Relaxed point defects in BeP2 (C2/c)

Each is one defect in a periodic cell, named by the atoms that it adds and removes. Nearby atoms may have rearranged, and its site needn't be the most stable one. Unless it was free, the lattice is the bulk crystal's, which may come from another functional.

V in place of one P atom (Be24P47V, charge -1, atomic moments summing to 2.2 μB), loosely relaxed in r2SCAN:
72
Lattice="0 10.0401 0 -7.535 0 -7.5187 -7.5261 5.0201 7.5156" pbc="T T T"
P -6.945 6.923 -6.905
P -5.713 3.167 -5.616
P -8.174 5.604 -5.632
P -5.644 8.17 -5.621
P -8.188 10.739 -5.612
P -9.456 6.894 -4.398
Be -9.442 1.89 -4.284
Be -6.921 4.425 -4.277
Be -4.439 6.913 -4.31
P -6.955 9.444 -4.341
Be -10.714 5.632 -3.196
Be -8.31 8.118 -3.203
Be -5.615 10.81 -3.216
P -8.155 3.126 -3.114
P -5.671 5.687 -3.103
P -3.186 8.186 -3.14
P -10.641 10.657 -3.084
P -9.438 4.43 -1.886
P -4.406 4.372 -1.866
P -11.911 6.905 -1.891
P -7.081 6.851 -1.878
P -4.343 9.59 -1.869
P -11.981 11.916 -1.873
P -6.876 1.903 -1.805
P -1.924 1.917 -1.844
P -9.435 9.387 -1.774
V -6.998 9.504 -1.837
P -0.606 3.15 -0.591
Be -5.663 3.16 -0.59
P -13.198 5.654 -0.626
P -3.147 5.677 -0.634
Be -10.705 8.158 -0.599
P -5.628 8.166 -0.576
Be -0.665 8.185 -0.561
P -10.645 13.125 -0.628
Be -8.204 5.609 -0.542
Be -13.174 10.672 -0.543
Be -3.114 10.715 -0.518
P -4.418 1.92 0.621
Be -11.934 4.394 0.563
P -6.897 4.388 0.622
Be -1.896 4.421 0.562
Be -14.419 6.898 0.587
P -9.449 6.916 0.593
Be -4.38 6.891 0.586
P -11.928 9.4 0.623
P -1.885 9.426 0.642
Be -6.861 9.392 0.685
Be -9.462 11.96 0.66
P -3.105 3.149 1.888
P -10.668 5.61 1.874
P -5.673 5.706 1.89
P -8.141 8.171 1.868
P -3.217 8.19 1.887
P -10.682 10.705 1.887
P -5.664 10.652 1.903
P -8.184 13.173 1.895
P -4.422 4.391 3.132
P -11.891 6.943 3.128
P -9.437 9.403 3.143
Be -9.416 4.42 3.21
Be -6.937 6.914 3.197
Be -4.381 9.461 3.229
P -6.893 11.95 3.178
Be -8.185 10.669 4.321
P -8.164 5.677 4.407
Be -10.665 8.184 4.354
P -5.675 8.174 4.371
Be -5.643 13.207 4.355
P -6.904 9.484 5.649
P -9.387 11.954 5.622
P -6.921 4.356 5.651

V in place of one P atom (Be24P47V, charge +1, atomic moments summing to 2.2 μB), loosely relaxed in r2SCAN:
72
Lattice="0 10.0401 0 -7.535 0 -7.5187 -7.5261 5.0201 7.5156" pbc="T T T"
P -6.949 6.928 -6.897
P -5.707 3.162 -5.614
P -8.182 5.602 -5.644
P -8.208 10.753 -5.639
P -9.453 6.87 -4.379
P -6.962 9.449 -4.402
Be -9.45 1.89 -4.295
Be -6.923 4.419 -4.294
Be -4.424 6.906 -4.348
Be -5.634 10.829 -3.253
Be -10.718 5.613 -3.188
Be -8.321 8.14 -3.211
P -8.16 3.12 -3.128
P -5.645 5.68 -3.144
P -10.64 10.676 -3.076
P -9.416 4.432 -1.886
P -4.404 4.388 -1.873
P -11.912 6.895 -1.894
P -6.957 6.896 -1.855
V -7.017 9.539 -1.927
P -4.386 9.478 -1.877
P -11.966 11.922 -1.854
P -6.876 1.923 -1.808
P -1.939 1.903 -1.846
P -9.438 9.408 -1.744
P -0.633 3.15 -0.592
Be -5.652 3.176 -0.582
P -13.208 5.658 -0.63
P -3.178 5.709 -0.64
Be -10.715 8.145 -0.59
P -5.635 8.152 -0.562
Be -0.668 8.186 -0.561
P -10.64 13.153 -0.621
Be -8.178 5.628 -0.537
Be -13.179 10.671 -0.534
Be -3.142 10.687 -0.526
P -4.416 1.923 0.614
Be -11.939 4.414 0.558
P -6.891 4.393 0.631
Be -1.922 4.429 0.555
Be -14.426 6.907 0.581
P -9.45 6.914 0.591
P -11.933 9.396 0.624
P -1.899 9.411 0.644
Be -4.373 6.884 0.67
Be -6.873 9.389 0.73
Be -9.463 11.977 0.657
P -3.106 3.149 1.88
P -10.667 5.611 1.871
P -5.675 5.687 1.92
P -8.157 8.149 1.881
P -3.197 8.19 1.929
P -10.669 10.695 1.867
P -5.644 10.668 1.913
P -13.167 13.192 1.883
P -8.182 13.175 1.895
P -4.418 4.369 3.141
P -11.873 6.955 3.126
P -9.428 9.416 3.143
Be -9.407 4.432 3.201
Be -6.936 6.9 3.216
P -6.896 11.946 3.183
Be -4.377 9.449 3.26
Be -8.182 10.667 4.325
P -10.7 13.184 4.341
P -8.167 5.669 4.415
Be -10.651 8.194 4.352
P -5.681 8.166 4.384
Be -5.639 13.194 4.362
P -9.393 11.958 5.623
P -6.923 4.351 5.653
P -6.914 9.477 5.655

V in place of one P atom (Be24P47V, charge +3, atomic moments summing to 1 μB), loosely relaxed in r2SCAN:
72
Lattice="0 10.0401 0 -7.535 0 -7.5187 -7.5261 5.0201 7.5156" pbc="T T T"
P -6.943 6.906 -6.909
P -5.697 3.158 -5.641
P -8.173 5.601 -5.644
P -8.196 10.732 -5.65
P -9.471 6.874 -4.407
Be -4.411 6.889 -4.354
P -6.929 9.409 -4.447
Be -9.439 1.878 -4.322
Be -6.911 4.411 -4.311
Be -8.249 8.086 -3.254
Be -5.581 10.747 -3.292
Be -10.706 5.604 -3.194
P -5.636 5.667 -3.158
P -8.16 3.094 -3.137
P -10.625 10.679 -3.095
V -7.101 9.609 -1.966
P -1.927 1.899 -1.85
P -9.398 4.42 -1.888
P -4.397 4.388 -1.879
P -11.907 6.886 -1.907
P -6.948 6.872 -1.863
P -4.359 9.458 -1.888
P -6.857 1.885 -1.833
P -9.416 9.381 -1.795
P -11.953 11.903 -1.849
Be -5.626 3.156 -0.581
P -0.631 3.155 -0.6
P -13.2 5.658 -0.638
P -3.19 5.719 -0.648
Be -10.701 8.123 -0.597
P -5.658 8.177 -0.613
Be -0.647 8.174 -0.579
Be -13.173 10.651 -0.553
P -10.635 13.151 -0.63
Be -8.178 5.607 -0.534
Be -3.119 10.687 -0.531
Be -11.931 4.42 0.543
P -4.395 1.91 0.618
P -6.886 4.377 0.623
Be -1.925 4.432 0.552
Be -14.419 6.908 0.566
P -9.446 6.897 0.6
P -11.918 9.395 0.605
P -1.881 9.395 0.625
Be -4.389 6.891 0.674
Be -6.862 9.378 0.737
Be -9.524 12.049 0.754
P -3.094 3.148 1.871
P -10.665 5.596 1.872
P -5.661 5.669 1.907
P -8.146 8.131 1.873
P -3.196 8.201 1.907
P -10.669 10.669 1.875
P -5.634 10.667 1.909
P -13.137 13.153 1.852
P -8.166 13.186 1.915
P -4.406 4.36 3.136
P -11.871 6.961 3.111
P -9.413 9.401 3.137
Be -9.397 4.443 3.212
Be -6.924 6.885 3.207
Be -4.376 9.436 3.245
P -6.888 11.938 3.185
Be -10.636 8.18 4.347
Be -8.174 10.654 4.318
P -10.682 13.167 4.324
P -8.153 5.669 4.412
P -5.668 8.157 4.369
Be -5.624 13.184 4.357
P -6.909 4.348 5.645
P -6.906 9.464 5.641
P -9.388 11.948 5.62

Mn in place of one P atom (Be24MnP47, charge +2, atomic moments summing to 3.7 μB), loosely relaxed in r2SCAN:
72
Lattice="0 10.0401 0 -7.535 0 -7.5187 -7.5261 5.0201 7.5156" pbc="T T T"
P -6.945 6.919 -6.899
P -5.71 3.153 -5.612
P -8.184 5.603 -5.646
P -8.19 10.735 -5.632
P -9.449 6.878 -4.389
P -6.936 9.422 -4.397
Be -9.451 1.889 -4.334
Be -6.917 4.419 -4.309
Be -4.425 6.9 -4.332
Be -5.611 10.743 -3.258
Be -10.71 5.622 -3.194
Be -8.244 8.117 -3.232
P -8.189 3.125 -3.137
P -5.651 5.667 -3.135
P -10.652 10.705 -3.096
P -6.842 1.971 -1.871
P -9.416 4.439 -1.877
P -4.4 4.382 -1.877
P -11.909 6.895 -1.897
P -6.979 6.89 -1.875
P -4.374 9.489 -1.902
P -1.932 1.899 -1.843
P -9.505 9.349 -1.843
Mn -7.227 9.732 -1.843
P -11.971 11.924 -1.843
P -0.63 3.148 -0.588
P -13.2 5.658 -0.627
P -3.179 5.706 -0.636
P -5.657 8.174 -0.629
Be -0.658 8.18 -0.564
P -10.64 13.156 -0.62
Be -5.643 3.19 -0.542
Be -8.177 5.628 -0.526
Be -10.736 8.135 -0.548
Be -13.181 10.662 -0.532
Be -3.128 10.681 -0.525
Be -1.919 4.432 0.549
P -4.404 1.916 0.615
Be -11.939 4.414 0.562
P -6.893 4.403 0.645
Be -14.422 6.904 0.58
P -9.453 6.906 0.606
Be -4.386 6.898 0.641
P -11.938 9.402 0.639
P -1.885 9.407 0.644
Be -9.511 12.033 0.735
Be -6.816 9.335 0.753
P -3.105 3.16 1.87
P -10.67 5.601 1.884
P -5.665 5.699 1.914
P -8.158 8.144 1.882
P -3.193 8.187 1.915
P -10.675 10.685 1.892
P -5.637 10.677 1.913
P -13.151 13.17 1.874
P -8.174 13.189 1.918
P -4.413 4.378 3.137
P -11.881 6.95 3.129
P -9.422 9.406 3.148
Be -9.402 4.438 3.218
Be -6.926 6.898 3.217
Be -4.377 9.434 3.239
P -6.893 11.941 3.189
Be -8.177 10.658 4.331
P -10.686 13.177 4.348
P -8.159 5.673 4.418
Be -10.648 8.179 4.356
P -5.674 8.17 4.384
Be -5.635 13.2 4.358
P -9.385 11.946 5.624
P -6.915 4.353 5.652
P -6.91 9.47 5.657

Mn in place of one P atom (Be24MnP47, atomic moments summing to 3.8 μB), loosely relaxed in r2SCAN:
72
Lattice="0 10.0401 0 -7.535 0 -7.5187 -7.5261 5.0201 7.5156" pbc="T T T"
P -8.154 5.594 -5.669
P -5.681 3.115 -5.6
P -8.149 10.694 -5.622
P -9.397 6.876 -4.387
P -6.908 9.388 -4.372
Be -9.395 1.844 -4.292
Be -6.872 4.441 -4.342
Be -4.416 6.888 -4.311
P -8.094 3.152 -3.162
Be -10.673 5.61 -3.198
Be -8.161 8.123 -3.206
Be -5.625 10.653 -3.216
P -5.634 5.666 -3.103
P -10.689 10.608 -3.144
P -6.635 2.033 -1.92
P -9.366 4.418 -1.877
P -4.352 4.387 -1.859
P -11.917 6.851 -1.896
P -6.959 6.903 -1.867
P -9.578 9.139 -1.916
P -4.387 9.466 -1.882
P -11.939 11.882 -1.85
P -1.912 1.87 -1.836
Mn -8.646 11.146 -1.354
P -0.604 3.115 -0.583
P -13.178 5.591 -0.636
P -3.144 5.713 -0.627
Be -10.774 8.072 -0.564
P -5.729 8.243 -0.614
Be -0.644 8.169 -0.572
P -10.525 13.048 -0.61
Be -5.576 3.23 -0.547
Be -8.129 5.625 -0.534
Be -13.159 10.632 -0.53
Be -3.125 10.643 -0.531
Be -1.895 4.413 0.55
Be -7.08 9.585 0.506
P -4.387 1.905 0.61
Be -11.883 4.349 0.561
Be -14.394 6.86 0.586
P -9.434 6.891 0.585
Be -4.42 6.949 0.569
P -11.917 9.372 0.649
P -1.871 9.392 0.646
P -14.439 11.934 0.592
P -6.869 4.389 0.656
Be -9.302 11.827 0.789
P -8.14 8.185 1.826
P -5.701 10.649 1.834
P -3.074 3.122 1.892
P -10.641 5.583 1.873
P -5.635 5.703 1.9
P -3.18 8.153 1.899
P -10.673 10.665 1.931
P -13.129 13.16 1.871
P -8.15 13.189 1.957
P -4.385 4.371 3.137
Be -4.432 9.416 3.147
Be -9.392 4.422 3.225
P -11.877 6.881 3.15
Be -6.924 6.911 3.173
P -9.417 9.363 3.162
P -6.856 11.921 3.196
Be -8.16 10.635 4.33
P -8.143 5.669 4.401
Be -10.644 8.141 4.365
P -5.668 8.143 4.369
P -10.676 13.174 4.369
Be -5.601 13.182 4.36
P -6.912 4.325 5.634
P -9.352 11.938 5.623
P -6.892 9.443 5.655

Mn in place of one P atom (Be24MnP47, charge -2, atomic moments summing to 3.7 μB), loosely relaxed in r2SCAN:
72
Lattice="0 10.0401 0 -7.535 0 -7.5187 -7.5261 5.0201 7.5156" pbc="T T T"
P -5.707 3.143 -5.619
Mn -8.195 5.582 -5.599
P -8.159 10.707 -5.644
Be -9.406 1.875 -4.353
Be -4.431 6.916 -4.36
P -6.904 9.392 -4.405
P -9.514 7.006 -4.264
Be -6.789 4.266 -4.219
P -8.149 3.123 -3.171
Be -10.718 5.66 -3.192
P -5.672 5.677 -3.166
Be -8.167 8.196 -3.172
Be -5.664 10.655 -3.214
P -10.627 10.687 -3.142
P -6.871 1.867 -1.872
P -1.904 1.868 -1.892
P -9.404 4.447 -1.91
P -4.399 4.386 -1.897
P -11.913 6.902 -1.883
P -6.956 6.915 -1.884
P -9.4 9.386 -1.855
P -4.387 9.456 -1.887
P -11.932 11.92 -1.891
P -0.623 3.122 -0.606
Be -5.654 3.15 -0.587
Be -8.141 5.63 -0.565
P -13.216 5.677 -0.621
P -3.124 5.663 -0.615
P -5.63 8.14 -0.612
Be -10.686 8.162 -0.575
Be -0.616 8.165 -0.584
Be -13.127 10.672 -0.577
P -8.168 10.679 -0.587
Be -3.12 10.658 -0.553
P -10.641 13.183 -0.622
Be -1.975 4.28 0.435
Be -11.918 4.446 0.532
P -14.36 11.958 0.538
P -4.412 1.888 0.615
P -6.888 4.382 0.623
Be -14.432 6.901 0.579
P -9.415 6.906 0.595
Be -4.352 6.908 0.577
P -11.91 9.395 0.628
Be -6.913 9.416 0.553
P -1.874 9.394 0.629
Be -9.399 11.922 0.577
P -3.06 3.15 1.845
P -13.107 13.22 1.816
P -10.641 5.592 1.862
P -5.63 5.693 1.869
P -8.114 8.152 1.859
P -3.213 8.21 1.916
P -5.675 10.618 1.882
P -10.671 10.71 1.878
P -8.199 13.18 1.891
P -4.382 4.378 3.11
P -11.895 6.906 3.129
P -9.416 9.396 3.122
Be -9.391 4.391 3.189
Be -6.908 6.894 3.173
Be -4.399 9.465 3.206
P -6.894 11.932 3.153
P -8.14 5.643 4.349
Be -10.655 8.166 4.332
Be -8.166 10.648 4.316
Be -5.618 13.189 4.321
P -5.667 8.161 4.361
P -10.681 13.16 4.356
P -6.902 4.354 5.619
P -6.895 9.464 5.649
P -9.358 11.928 5.625

Mn in place of one P atom (Be24MnP47, charge -1, atomic moments summing to 3.2 μB), loosely relaxed in r2SCAN:
72
Lattice="0 10.0401 0 -7.535 0 -7.5187 -7.5261 5.0201 7.5156" pbc="T T T"
P -5.701 3.153 -5.628
Mn -8.152 5.688 -5.594
P -8.156 10.702 -5.644
Be -9.406 1.875 -4.354
Be -4.419 6.91 -4.354
P -6.913 9.369 -4.415
Be -6.799 4.304 -4.219
P -9.545 6.953 -4.245
P -8.16 3.129 -3.161
Be -10.751 5.632 -3.162
Be -8.165 8.169 -3.179
Be -5.67 10.637 -3.225
P -5.647 5.678 -3.142
P -10.625 10.686 -3.149
P -6.865 1.867 -1.893
P -1.913 1.88 -1.871
P -9.413 4.444 -1.894
P -4.389 4.378 -1.884
P -11.917 6.9 -1.874
P -6.952 6.911 -1.873
P -9.403 9.382 -1.868
P -4.388 9.46 -1.887
P -11.926 11.919 -1.901
Be -5.658 3.147 -0.586
Be -8.144 5.627 -0.56
P -13.218 5.67 -0.617
P -3.131 5.676 -0.624
P -5.632 8.148 -0.613
Be -10.681 8.162 -0.58
Be -0.624 8.162 -0.589
Be -13.097 10.649 -0.613
P -8.167 10.686 -0.613
P -10.646 13.174 -0.617
Be -3.116 10.645 -0.543
Be -1.954 4.331 0.467
Be -11.92 4.435 0.537
Be -6.91 9.429 0.546
P -14.333 11.937 0.487
P -4.404 1.889 0.608
P -6.891 4.378 0.624
Be -14.431 6.9 0.577
P -9.417 6.909 0.594
Be -4.366 6.908 0.576
P -11.897 9.395 0.624
P -1.869 9.378 0.64
Be -9.397 11.92 0.576
P -13.113 13.189 1.816
P -3.082 3.146 1.853
P -10.653 5.609 1.87
P -5.639 5.689 1.868
P -8.112 8.159 1.85
P -3.21 8.182 1.916
P -5.661 10.63 1.881
P -10.666 10.711 1.877
P -8.202 13.186 1.895
P -4.406 4.372 3.116
P -11.909 6.907 3.137
P -9.417 9.394 3.117
P -6.898 11.931 3.15
Be -9.396 4.415 3.202
Be -6.912 6.897 3.169
Be -4.388 9.458 3.207
Be -10.654 8.168 4.33
Be -8.169 10.644 4.308
Be -5.629 13.182 4.327
P -8.142 5.667 4.37
P -5.661 8.153 4.357
P -10.68 13.17 4.355
P -6.906 4.361 5.627
P -6.886 9.463 5.628
P -9.36 11.93 5.615
P -8.136 8.154 6.904

Mn in place of one P atom (Be24MnP47, charge +1, atomic moments summing to 4.3 μB), loosely relaxed in r2SCAN:
72
Lattice="0 10.0401 0 -7.535 0 -7.5187 -7.5261 5.0201 7.5156" pbc="T T T"
P -6.94 6.93 -6.903
P -8.179 5.612 -5.652
P -5.715 3.153 -5.603
P -8.187 10.733 -5.617
P -9.444 6.885 -4.384
P -6.943 9.434 -4.363
Be -9.437 1.881 -4.291
Be -6.924 4.433 -4.31
Be -4.419 6.899 -4.333
Be -10.712 5.625 -3.193
Be -8.259 8.122 -3.2
Be -5.612 10.761 -3.226
P -8.164 3.153 -3.146
P -5.639 5.661 -3.133
P -10.676 10.681 -3.099
P -6.797 2.048 -1.858
P -9.42 4.439 -1.887
P -4.374 4.39 -1.866
P -11.93 6.876 -1.89
P -6.973 6.88 -1.886
P -4.362 9.488 -1.902
P -11.977 11.926 -1.857
P -1.929 1.897 -1.85
P -9.574 9.313 -1.814
Mn -7.313 9.829 -1.735
P -5.659 8.174 -0.65
P -0.631 3.144 -0.586
Be -5.61 3.22 -0.566
P -13.219 5.641 -0.63
P -3.157 5.719 -0.639
Be -10.769 8.106 -0.574
Be -0.657 8.186 -0.56
P -10.639 13.148 -0.625
Be -8.167 5.619 -0.541
Be -13.18 10.665 -0.534
Be -3.122 10.676 -0.527
P -4.4 1.921 0.603
Be -11.942 4.406 0.558
P -6.879 4.404 0.635
Be -1.916 4.432 0.554
Be -14.426 6.897 0.586
P -9.452 6.902 0.58
Be -4.381 6.909 0.628
P -11.945 9.385 0.628
P -1.884 9.411 0.651
Be -9.49 12.004 0.691
Be -6.777 9.284 0.797
P -3.096 3.146 1.883
P -10.67 5.606 1.869
P -5.66 5.705 1.91
P -8.164 8.129 1.881
P -3.197 8.187 1.917
P -10.672 10.68 1.872
P -5.641 10.677 1.899
P -13.157 13.182 1.89
P -8.171 13.181 1.894
P -4.411 4.377 3.137
P -11.886 6.937 3.132
P -9.423 9.403 3.141
Be -9.402 4.433 3.197
Be -6.926 6.892 3.219
Be -4.388 9.446 3.237
P -6.895 11.937 3.178
Be -8.173 10.653 4.327
P -10.674 13.177 4.344
P -8.162 5.664 4.41
Be -10.651 8.179 4.351
P -5.678 8.164 4.38
Be -5.641 13.198 4.353
P -6.927 4.341 5.649
P -9.364 11.956 5.623
P -6.912 9.465 5.655
